Computed properties of KLiHgSe2 (I-4m2)

KLiHgSe2 was derived from KLiMgSe2 (I-4m2; itself a constructed crystal) by replacing Mg by Hg.

How was it computed?
r2SCAN: meta-GGA DFT (VASP), gave the structure
G0W0@r2SCAN: many-body GW (VASP), at the r2SCAN geometry
PBEsol: plane-wave DFT (VASP), relaxed for itself

Computing times, on virtual CPUs of a shared AMD EPYC server
Method | k-points | One run
r2SCAN (VASP) | 6×6×6 | 3.6 min on 1 CPU
PBEsol (VASP) | 6×6×6 | 25 s on 1 CPU
MVS (VASP) | 6×6×6 | 4 min on 1 CPU
r2SCAN0 (VASP) | 4×4×4 | 2.7 min on 4 CPUs
HSE06 (VASP) | 4×4×4 | 3.1 min on 4 CPUs
G0W0@r2SCAN (VASP) | 3×3×3 | 3.8 min on 8 CPUs
evGW0@r2SCAN (VASP) | 3×3×3 | 7.6 min on 6 CPUs
One run is the wall time to compute the 5-atom cell from scratch, at fixed geometry with those k-points, plus any analysis of its bands, orbitals and charges, which differs between methods.

The G0W0@r2SCAN gap is rough, as its basis and k-mesh aren't fully converged. Spin-orbit coupling is left out of the properties listed below, though the crystal holds Hg.

Where are the atoms?
The crystal is tetragonal (I-4m2). Its primitive cell in extended XYZ format, in Å:
5
Lattice="0 -4.2948 0 -4.2948 0 0 2.1474 -2.1474 -7.0478" pbc="T T T"
Li 0 -2.147 -3.524
Hg -2.147 -4.295 -3.524
K 0 0 0
Se -2.147 -2.147 -1.905
Se 0 -4.295 -5.142

What does the calculation predict?
Property | Method and value
Band gap (eV) | r2SCAN gives 1.03, G0W0@r2SCAN gives 1.65, PBEsol gives 0.55
Formation energy (eV/atom) | r2SCAN gives −1.007, PBEsol gives −0.871
Volume per atom (Å³) | r2SCAN gives 26.00, PBEsol gives 25.14
Bulk modulus (GPa) | PBEsol gives 25
Harmonic-mean electron mass (m_e) | r2SCAN gives 0.157, PBEsol gives 0.104

In r2SCAN the gap is direct; the valence edge is mainly Se p; the conduction edge is mainly Hg s, Se p and Se s. The self-consistent evGW0@r2SCAN in the program VASP gives a band gap of 1.72 eV. r2SCAN0 typically makes a semiconductor's gap 0.7 eV too wide. The hybrid r2SCAN0 in the program VASP disagrees on the band gap, giving 2.27 eV.

What is known of its stability?
At 0 K, PBEsol finds no imaginary vibration at the zone centre.